Relaxed structures: Fm-3m ZrN(100) on P-3m1 PtSe2(0001)

8 cells of ZrN(100) on 7 of PtSe2(0001), with [01-1] along [1-100]; the film is strained by +0.8% and −0.2% in the plane and +0.1% along its normal. The learned potential PET-MAD placed the film on the substrate, for up to three pairs of terminations. DFT then relaxed up to 6 Å on each side of the interface, with the rest of the substrate held and the rest of the film rigid, and the same atoms of each slab alone.

The strained slab of Fm-3m ZrN(100) alone (48 N and 48 Zr atoms), relaxed in r2SCAN+rVV10:
96
Lattice="0 6.461 0 -13.056 -3.2305 0 0 0 25.6" pbc="T T F"
N -10.004 0.584 7.027
N -6.74 0.583 7.027
N -3.476 0.583 7.027
N -0.212 0.583 7.028
N -10.004 3.814 7.028
N -6.74 3.814 7.027
N -3.476 3.814 7.027
N -0.212 3.814 7.027
Zr -11.637 -1.032 7.2
Zr -8.372 -1.032 7.199
Zr -5.109 -1.032 7.199
Zr -11.637 2.198 7.199
Zr -8.373 2.199 7.199
Zr -5.108 2.199 7.199
Zr -1.845 2.199 7.2
Zr -1.845 5.429 7.2
N -11.637 -1.032 9.355
N -8.373 -1.032 9.355
N -5.109 -1.032 9.355
Zr -10.005 0.583 9.387
Zr -6.741 0.583 9.387
Zr -3.477 0.584 9.387
Zr -0.213 0.584 9.387
N -11.637 2.199 9.355
N -8.373 2.199 9.355
N -5.109 2.199 9.355
N -1.845 2.199 9.355
Zr -10.005 3.814 9.386
Zr -6.741 3.814 9.387
Zr -3.477 3.814 9.387
Zr -0.213 3.814 9.387
N -1.845 5.429 9.355
Zr -11.637 -1.032 11.654
Zr -8.373 -1.032 11.654
Zr -5.109 -1.032 11.654
N -10.005 0.583 11.654
N -6.741 0.583 11.654
N -3.477 0.583 11.654
N -0.213 0.583 11.654
Zr -11.637 2.199 11.654
Zr -8.373 2.199 11.654
Zr -5.109 2.199 11.654
Zr -1.845 2.199 11.654
N -10.005 3.814 11.654
N -6.741 3.814 11.654
N -3.477 3.814 11.654
N -0.213 3.814 11.654
Zr -1.845 5.429 11.654
N -11.637 -1.032 13.947
N -8.373 -1.032 13.947
N -5.109 -1.032 13.947
Zr -10.005 0.583 13.947
Zr -6.741 0.583 13.947
Zr -3.477 0.583 13.947
Zr -0.213 0.583 13.947
N -11.637 2.199 13.947
N -8.373 2.199 13.947
N -5.109 2.199 13.947
N -1.845 2.199 13.947
Zr -10.005 3.814 13.947
Zr -6.741 3.814 13.947
Zr -3.477 3.814 13.947
Zr -0.213 3.814 13.947
N -1.845 5.429 13.947
Zr -11.637 -1.033 16.221
Zr -8.373 -1.033 16.221
Zr -5.109 -1.033 16.221
Zr -11.637 2.198 16.221
Zr -8.373 2.198 16.221
Zr -5.109 2.198 16.221
Zr -1.845 2.198 16.221
Zr -1.845 5.428 16.221
N -10.003 0.583 16.254
N -6.739 0.583 16.254
N -3.475 0.583 16.254
N -0.211 0.583 16.254
N -10.003 3.813 16.254
N -6.739 3.813 16.254
N -3.475 3.813 16.254
N -0.211 3.813 16.254
Zr -10.003 0.584 18.403
Zr -6.739 0.584 18.403
Zr -3.475 0.584 18.403
Zr -0.211 0.584 18.403
Zr -10.003 3.814 18.403
Zr -6.739 3.814 18.403
Zr -3.475 3.814 18.403
Zr -0.211 3.814 18.403
N -11.632 -1.031 18.604
N -8.368 -1.031 18.604
N -5.104 -1.031 18.604
N -11.632 2.2 18.604
N -8.368 2.2 18.604
N -5.104 2.2 18.604
N -1.84 2.2 18.604
N -1.84 5.43 18.604
